Relaxed structures from a DFT study of the aqueous equilibrium [VF6]⁻ + F⁻ ⇌ [VF7]²⁻

They can include metastable forms and fragments. Learned potentials proposed many of the starting structures.

A dissolved species (7 F and 1 V atoms, charge -2, singlet), relaxed in B3LYP-D4 in a continuum of water:
8
pbc="F F F"
V 0 0 0
F -1.307 -1.016 -0.92
F 1.083 0.061 1.554
F -0.422 0.906 -1.609
F -1.312 0.871 0.867
F 1.002 1.607 -0.047
F 1.312 -0.873 -0.865
F -0.355 -1.556 1.021

A dissolved species with 12 outer waters (7 F, 24 H, 12 O and 1 V atoms, charge -2, singlet), relaxed in B3LYP-D4 in a continuum of water:
44
pbc="F F F"
V 0.858 0.785 -1.285
F -0.929 0.962 -1.858
F 1.934 -0.157 -0.047
F 0.853 1.946 -2.769
F 0.536 2.059 -0.09
F 2.584 1.414 -1.489
F 1.049 -0.604 -2.376
F -0.302 -0.375 -0.154
O 2.501 1.313 5.878
H 2.227 1.417 4.934
H 2.4 2.196 6.262
O -0.305 -3.094 -0.377
H -1.134 -3.23 0.139
H -0.169 -2.125 -0.326
O -3.016 -0.546 0.261
H -2.096 -0.363 -0.023
H -3.537 -0.614 -0.574
O 3.785 1.167 1.434
H 3.219 0.701 0.782
H 4.416 0.499 1.741
O 1.736 1.567 3.25
H 2.507 1.439 2.646
H 1.1 0.85 3.006
O -2.681 -3.135 1.075
H -3.382 -3.67 0.673
H -2.881 -2.201 0.804
O -0.051 -0.395 2.539
H 0.268 -1.277 2.782
H -0.075 -0.4 1.556
O -0.974 -3.297 -3.017
H -1.622 -4.011 -3.106
H -0.744 -3.276 -2.051
O -4.425 -0.802 -2.116
H -3.629 -0.865 -2.707
H -4.843 -1.676 -2.164
O -2.116 -0.841 -3.555
H -1.625 -0.209 -2.991
H -1.7 -1.719 -3.374
O 3.063 3.005 -4.044
H 2.344 2.595 -3.519
H 2.629 3.312 -4.853
O 0.597 4.011 2.686
H 1.006 3.137 2.902
H 0.625 4.507 3.516

A dissolved species with 12 outer waters (7 F, 24 H, 12 O and 1 V atoms, charge -2, singlet), relaxed in B3LYP-D4 in a continuum of water:
44
pbc="F F F"
V 0.592 -0.93 -0.089
F -1.272 -1.207 -0.204
F 2.293 -1.748 0.382
F -0.181 0.631 -0.814
F 0.321 -0.532 1.626
F 1.908 0.419 -0.05
F 0.961 -1.383 -1.772
F 0.284 -2.747 0.258
O 1.79 4.267 -1.618
H 2.737 4.442 -1.726
H 1.622 3.433 -2.133
O -5.054 -0.364 0.366
H -4.279 0.21 0.575
H -5.82 0.102 0.733
O 1.197 1.915 -2.851
H 2.032 1.405 -2.986
H 0.733 1.448 -2.127
O 1.202 2.987 0.77
H 1.453 3.511 -0.027
H 1.385 2.062 0.508
O -4.084 -2.352 2.12
H -4.507 -1.741 1.475
H -3.57 -1.743 2.7
O 3.541 0.519 -3.283
H 4.262 1.124 -3.512
H 3.867 0.021 -2.492
O -2.671 0.824 1.03
H -2.102 0.228 0.501
H -2.262 1.724 0.959
O -1.506 3.291 0.938
H -0.521 3.18 0.871
H -1.756 3.771 0.134
O -2.168 -3.969 0.907
H -1.424 -3.393 0.649
H -2.835 -3.365 1.309
O 2.854 -4.375 -0.167
H 2.555 -3.463 0.029
H 3.815 -4.298 -0.268
O -2.584 -0.41 3.476
H -2.587 0.132 2.648
H -3.108 0.098 4.113
O 4.421 -0.877 -1.083
H 4.823 -1.721 -1.338
H 3.642 -1.124 -0.537
